Relaxed structures from a DFT study of gaseous Ga(tBu)3; name: tris(tert-butyl)gallium

They can include metastable forms and fragments. An ion may have rearranged or come apart. Learned potentials proposed many of the starting structures.

The neutral form of Ga(tBu)3 (12 C, 1 Ga and 27 H atoms, singlet), relaxed in ωB97X-D3(BJ):
40
pbc="F F F"
Ga 0.122 0.136 -0.08
C 0.595 -1.099 2.415
C 1.016 0.208 1.718
C 0.575 1.391 2.588
C 2.545 0.25 1.588
H 1.056 -1.172 3.419
H -0.498 -1.158 2.557
H 0.906 -1.994 1.851
H 0.882 2.357 2.156
H -0.515 1.423 2.737
H 1.039 1.321 3.591
H 2.889 1.162 1.07
H 3.017 0.25 2.59
H 2.945 -0.615 1.04
C -0.495 -2.319 -1.332
C 0.649 -1.29 -1.395
C 1.966 -1.998 -1.055
C 0.757 -0.73 -2.821
H -1.471 -1.878 -1.592
H -0.589 -2.772 -0.33
H -0.313 -3.148 -2.044
H 2.151 -2.823 -1.769
H 2.829 -1.315 -1.118
H 1.96 -2.438 -0.045
H -0.181 -0.273 -3.165
H 1.009 -1.539 -3.533
H 1.551 0.032 -2.904
C -1.288 2.719 -0.084
C -1.524 1.238 -0.416
C -2.056 1.145 -1.851
C -2.583 0.66 0.541
H -2.218 3.301 -0.238
H -0.977 2.872 0.959
H -0.516 3.168 -0.733
H -3.007 1.705 -1.942
H -1.353 1.579 -2.58
H -2.26 0.108 -2.159
H -2.272 0.72 1.596
H -2.806 -0.399 0.319
H -3.536 1.216 0.451

The cation of Ga(tBu)3 (12 C, 1 Ga and 27 H atoms, charge +1, doublet), relaxed in ωB97X-D3(BJ):
40
pbc="F F F"
Ga -0.079 -0.245 -0.097
C 2.483 -1.513 -0.507
C 1.251 -1.631 0.403
C 0.532 -2.963 0.111
C 1.642 -1.591 1.884
H 3.147 -2.377 -0.333
H 2.217 -1.526 -1.577
H 3.073 -0.607 -0.311
H -0.377 -3.099 0.717
H 0.261 -3.075 -0.95
H 1.214 -3.795 0.359
H 2.303 -2.446 2.106
H 0.768 -1.681 2.55
H 2.195 -0.682 2.162
C -2.882 0.643 -0.118
C -1.845 -0.079 -0.986
C -2.296 -1.538 -1.197
C -1.686 0.6 -2.354
H -2.645 1.704 0.046
H -3.012 0.163 0.866
H -3.863 0.609 -0.623
H -3.282 -1.537 -1.693
H -1.611 -2.103 -1.846
H -2.41 -2.091 -0.251
H -2.644 0.545 -2.9
H -0.931 0.102 -2.984
H -1.419 1.663 -2.275
C 0.063 2.896 -0.331
C 0.673 1.885 0.6
C -0.002 1.694 1.938
C 2.175 1.841 0.581
H 0.341 3.901 0.043
H -1.032 2.856 -0.359
H 0.464 2.821 -1.352
H -1.096 1.594 1.857
H 0.411 0.851 2.512
H 0.18 2.602 2.547
H 2.595 1.046 1.209
H 2.58 1.76 -0.439
H 2.542 2.803 0.989

The anion of Ga(tBu)3 (12 C, 1 Ga and 27 H atoms, charge -1, doublet), relaxed in ωB97X-D3(BJ):
40
pbc="F F F"
Ga 0.651 0.298 -0.194
C 0.567 1.297 2.62
C 0.729 -0.025 1.863
C 2.089 -0.614 2.254
C -0.376 -0.985 2.322
H 0.683 1.144 3.717
H 1.325 2.037 2.309
H -0.423 1.752 2.46
H 2.277 -1.588 1.776
H 2.913 0.057 1.957
H 2.157 -0.767 3.355
H -0.275 -1.981 1.862
H -0.347 -1.134 3.426
H -1.383 -0.611 2.072
C -0.984 -1.992 -1.254
C 0.463 -1.484 -1.26
C 1.36 -2.568 -0.653
C 0.91 -1.28 -2.713
H -1.673 -1.282 -1.741
H -1.36 -2.162 -0.231
H -1.075 -2.958 -1.801
H 1.323 -3.501 -1.26
H 2.414 -2.243 -0.61
H 1.055 -2.837 0.371
H 0.295 -0.534 -3.24
H 0.842 -2.231 -3.288
H 1.955 -0.932 -2.763
C -0.382 3.094 -0.323
C -0.822 1.678 -0.714
C -1.053 1.671 -2.228
C -2.154 1.366 -0.018
H -1.147 3.847 -0.62
H -0.222 3.2 0.761
H 0.566 3.367 -0.819
H -1.785 2.457 -2.523
H -0.118 1.867 -2.78
H -1.452 0.708 -2.585
H -2.069 1.422 1.079
H -2.526 0.358 -0.266
H -2.945 2.09 -0.319
